Relaxed structures: SrHfO3/KNb0.5Sb0.5O3 on KNbO3(001)

Each layer is strained to the substrate's lattice, and an alloy is one ordered cell. In a superlattice, the layers' middles were held while the interfaces relaxed.

Bulk KNb0.5Sb0.5O3, strained in its (001) plane, started from a⁻a⁻c⁻ tilts (KNb0.5Sb0.5O3), relaxed in r2SCAN:
{"group": "I4/mmm", "cell": {"a": 5.652, "c": 7.941}, "sites": [["K", "4d", 0, 0.5, 0.25], ["Nb", "2a", 0, 0, 0], ["O", "4e", 0, 0, 0.25], ["O", "8h", 0.25, 0.25, 0], ["Sb", "2b", 0, 0, 0.5]]}

A superlattice of the two layers (13 Hf, 11 K, 6 Nb, 72 O, 5 Sb and 13 Sr atoms), relaxed in r2SCAN:
120
Lattice="5.652 0 0 0 5.652 0 0.0001 -0.0415 49.01" pbc="T T T"
O 0.01 0 1.953
K 2.825 -0.001 1.993
O 2.816 2.825 2.022
K 5.649 2.826 1.993
Sb 5.651 0 3.969
O 1.411 1.406 3.966
O 4.244 1.41 3.957
Nb 2.823 2.826 3.964
O 1.407 4.24 3.966
O 4.241 4.244 3.958
K 2.826 -0.001 5.959
O 5.65 -0.001 5.955
O 2.828 2.826 5.967
K 5.651 2.826 5.959
Nb 0 0 7.941
O 1.413 1.413 7.941
O 4.239 1.413 7.941
Sb 2.826 2.826 7.941
O 1.413 4.239 7.941
O 4.239 4.239 7.941
O 0 0 9.926
K 2.826 0 9.926
K 0 2.826 9.926
O 2.826 2.826 9.927
Sb 0 0 11.912
O 1.413 1.413 11.912
O 4.239 1.413 11.912
Nb 2.826 2.826 11.912
O 1.413 4.239 11.912
O 4.239 4.239 11.912
O 0 0 13.897
K 2.826 0 13.897
K 0 2.826 13.897
O 2.826 2.826 13.897
Nb 0 -0.001 15.873
O 1.409 1.41 15.879
O 4.241 1.41 15.88
Sb 2.825 2.825 15.881
O 1.409 4.24 15.878
O 4.242 4.24 15.881
K 2.825 -0.002 17.847
O 0.001 -0.002 17.878
O 2.821 2.825 17.855
K 5.651 2.824 17.865
Sb 5.649 -0.002 19.853
O 1.446 1.373 19.889
O 4.229 1.404 19.865
Nb 2.826 2.825 19.869
O 1.417 4.244 19.879
O 4.2 4.274 19.878
O 5.63 -0.003 21.806
O 2.835 2.816 21.794
Sr 2.827 0.006 21.881
K 5.65 2.827 21.894
Hf 0.001 -0.005 23.943
O 3.921 1.094 23.914
O 1.732 4.551 23.869
O 1.139 1.681 24.026
Hf 2.822 2.822 23.965
O 4.505 3.964 24.065
O 0.049 -0.02 26.02
Sr 2.816 -0.005 25.99
Sr 0.011 2.825 26.028
O 2.779 2.821 26.029
Hf 5.65 -0.008 28.108
O 1.746 1.071 28.146
O 4.577 1.741 28.075
Hf 2.828 2.819 28.114
O 3.899 4.57 28.076
O 1.079 3.896 28.158
Sr 2.84 -0.008 30.193
O 5.58 -0.014 30.201
O 2.899 2.807 30.203
Sr 5.637 2.816 30.198
O 1.078 1.732 32.239
O 1.748 4.558 32.239
Hf 0 -0.016 32.289
O 3.904 1.062 32.339
Hf 2.826 2.81 32.289
O 4.574 3.888 32.339
O 0.081 -0.019 34.379
Sr 2.808 -0.019 34.379
Sr 0.018 2.807 34.379
O 2.745 2.807 34.379
O 4.574 1.726 36.419
O 3.904 4.552 36.419
Hf 0 -0.022 36.469
O 1.748 1.056 36.519
Hf 2.826 2.804 36.469
O 1.078 3.882 36.519
Sr 2.844 -0.026 38.559
O 5.571 -0.026 38.559
O 2.907 2.8 38.559
Sr 5.634 2.8 38.559
Hf 5.651 -0.03 40.644
O 1.079 1.717 40.605
Hf 2.827 2.796 40.644
O 1.747 4.544 40.606
O 3.903 1.047 40.692
O 4.575 3.874 40.694
O 0.058 -0.03 42.739
Sr 2.816 -0.035 42.733
Sr 0.01 2.787 42.733
O 2.765 2.793 42.733
O 4.575 1.709 44.796
Hf 2.822 2.788 44.82
O 3.901 4.539 44.795
Hf 0 5.613 44.82
O 1.751 1.032 44.857
O 1.067 3.86 44.855
O 5.614 -0.039 46.924
O 2.866 2.791 46.889
Sr 5.637 2.78 46.918
Sr 2.828 5.604 46.918
O 1.244 1.469 48.82
O 1.509 4.363 48.821
O 4.133 1.2 48.855
O 4.407 4.093 48.856
Hf 2.821 2.784 48.972
Nb 5.644 5.609 48.978
